Relaxed structures: Al0.125Ga0.875N/Al0.375Ga0.625N on GaN(10−10)

Each layer is strained to the substrate's lattice, and an alloy is one quasirandom cell.

A superlattice of the two layers (Al16Ga48N64), relaxed in r2SCAN:
128
Lattice="10.362 0 0 0 6.364 0 0 0 21.7943" pbc="T T T"
N 0.679 1.552 0.948
Ga 3.873 1.584 0.927
N 5.829 1.589 0.923
Ga 9.076 1.582 0.905
N 0.67 4.812 0.945
Ga 3.884 4.78 0.921
N 5.848 4.776 0.872
Ga 9.066 4.783 0.895
N 8.418 0 1.826
Ga 1.292 3.185 1.828
N 3.245 3.185 1.828
Ga 6.475 3.188 1.815
N 8.434 3.183 1.807
Al 1.301 6.362 1.836
Ga 6.466 6.359 1.828
N 3.209 6.361 1.869
N 0.673 0 3.62
N 5.841 3.185 3.65
Al 3.87 6.363 3.65
N 5.772 6.361 3.65
Ga 9.079 0 3.65
N 0.656 3.182 3.662
Ga 3.886 3.183 3.658
Ga 9.065 3.183 3.65
N 3.264 1.556 4.543
N 3.263 4.808 4.545
Ga 1.303 1.588 4.565
Ga 6.466 1.583 4.558
N 8.426 1.587 4.566
Ga 1.303 4.776 4.567
Ga 6.467 4.781 4.563
N 8.427 4.777 4.568
N 0.679 1.629 6.415
Ga 3.876 1.597 6.395
N 5.831 1.593 6.395
Ga 9.077 1.596 6.402
N 0.679 4.735 6.415
Ga 3.875 4.767 6.396
N 5.83 4.771 6.397
Ga 9.077 4.769 6.403
Ga 1.293 0 7.303
N 3.243 0 7.301
Ga 6.477 0 7.303
N 8.435 0 7.316
Al 1.302 3.182 7.307
N 3.208 3.182 7.341
Ga 6.468 3.182 7.312
N 8.42 3.182 7.32
N 0.655 0 9.133
Ga 3.884 0 9.132
N 0.671 3.182 9.089
Al 3.868 3.182 9.121
N 5.774 3.183 9.133
N 5.842 6.363 9.137
Ga 9.062 0 9.16
Ga 9.076 3.182 9.15
Ga 1.294 1.594 10.039
N 3.257 1.626 10.012
Ga 6.475 1.6 10.037
N 3.258 4.738 10.014
Ga 1.295 4.769 10.04
Ga 6.474 4.764 10.043
N 8.438 1.599 10.092
N 8.439 4.765 10.094
N 0.618 1.552 11.875
Ga 3.872 1.588 11.859
N 5.831 1.594 11.866
Al 9.07 1.591 11.872
N 0.618 4.812 11.877
Ga 3.872 4.776 11.863
N 5.833 4.771 11.879
Al 9.07 4.773 11.875
N 8.453 0.001 12.716
Al 1.278 0.001 12.752
N 3.195 0.001 12.79
Ga 6.486 0.005 12.769
Ga 1.258 3.181 12.757
N 3.218 3.181 12.755
Ga 6.509 3.178 12.766
N 8.49 3.181 12.762
N 0.662 0.002 14.537
Al 3.876 0.004 14.563
N 5.8 0.039 14.599
Ga 9.064 0.005 14.574
N 5.861 3.144 14.6
N 0.587 3.179 14.582
Ga 3.893 3.178 14.572
Al 9.046 3.175 14.58
N 3.25 1.558 15.446
N 3.257 4.806 15.441
Ga 1.286 1.594 15.471
Al 6.479 1.586 15.474
N 8.397 1.621 15.483
N 8.454 4.742 15.481
Ga 1.285 4.769 15.467
Ga 6.48 4.778 15.466
N 0.609 1.63 17.303
Ga 3.881 1.595 17.286
N 5.851 1.589 17.254
Al 9.058 1.595 17.267
N 0.619 4.733 17.305
Ga 3.87 4.769 17.288
N 5.83 4.775 17.291
Al 9.07 4.768 17.272
N 8.45 3.183 18.119
Ga 1.256 0.002 18.18
N 3.219 0.002 18.179
Ga 6.507 0.001 18.176
Al 1.277 3.18 18.179
N 3.195 3.179 18.216
Ga 6.484 3.181 18.183
N 8.49 6.363 18.153
N 0.662 3.184 19.965
Al 3.877 3.185 19.989
N 5.797 3.218 20.013
Ga 9.065 3.187 19.971
N 5.857 6.33 20.011
N 0.588 6.361 20.008
Ga 3.893 6.361 19.996
Al 9.048 6.358 19.971
N 8.382 4.806 20.85
Ga 1.293 1.587 20.892
N 3.262 1.624 20.87
Ga 6.471 1.595 20.888
N 8.439 1.558 20.852
N 3.255 4.74 20.872
Ga 1.294 4.776 20.894
Al 6.469 4.769 20.885
